Relaxed point defects in GaAs (F-43m)

Each is one defect in a periodic cell, named by the atoms that it adds and removes. Nearby atoms may have rearranged, and its site needn't be the most stable one. Unless it was free, the lattice is the bulk crystal's, which may come from another functional.

One interstitial Ga atom (As27Ga28, charge +2, atomic moments summing to 0.7 μB), relaxed in r2SCAN+rVV10:
55
Lattice="-8.4688 0 8.4688 0 8.4688 8.4688 -8.4688 8.4688 0" pbc="T T T"
Ga -0.054 0.061 0.076
Ga -2.734 2.742 0.077
Ga -5.641 5.627 0.099
Ga -2.726 0.068 2.752
Ga -0.051 2.743 2.761
Ga -5.631 2.824 2.825
Ga -8.443 5.636 2.826
Ga -2.829 5.625 2.826
Ga -5.64 8.436 2.827
As -4.229 4.224 4.231
As -7.041 7.035 4.233
As -9.862 9.871 4.247
Ga -5.645 0.1 5.63
Ga -8.443 2.825 5.641
Ga -2.824 2.819 5.63
Ga -11.167 5.625 5.632
Ga -5.634 5.63 5.642
Ga -0.1 5.635 5.634
Ga -8.446 8.441 5.631
Ga -2.825 8.439 5.643
Ga -5.627 11.164 5.639
As -7.043 4.224 7.049
As -4.225 7.039 7.049
As -9.852 7.059 7.063
As -7.062 9.845 7.063
As -12.678 9.883 7.06
As -9.889 12.671 7.062
Ga -5.635 2.822 8.448
Ga -8.446 5.63 8.449
Ga -2.818 5.636 8.448
Ga -5.628 8.445 8.448
Ga -11.284 8.454 8.454
Ga -8.465 11.27 8.454
As -9.862 4.245 9.882
As -12.678 7.057 9.885
As -7.065 7.066 9.852
As -15.485 9.871 9.88
As -9.875 9.863 9.855
As -4.246 9.868 9.877
As -12.669 12.671 9.852
As -7.069 12.667 9.886
As -9.866 15.49 9.876
Ga -5.628 5.639 11.174
Ga -8.472 8.461 11.266
Ga -11.275 11.266 11.269
As -9.89 7.063 12.67
As -12.67 9.844 12.671
As -7.074 9.886 12.665
As -15.539 12.661 12.673
As -9.851 12.664 12.667
As -12.649 15.557 12.659
Ga -14.083 14.116 14.1
As -9.867 9.867 15.488
As -12.647 12.64 15.565
As -15.566 15.554 15.561
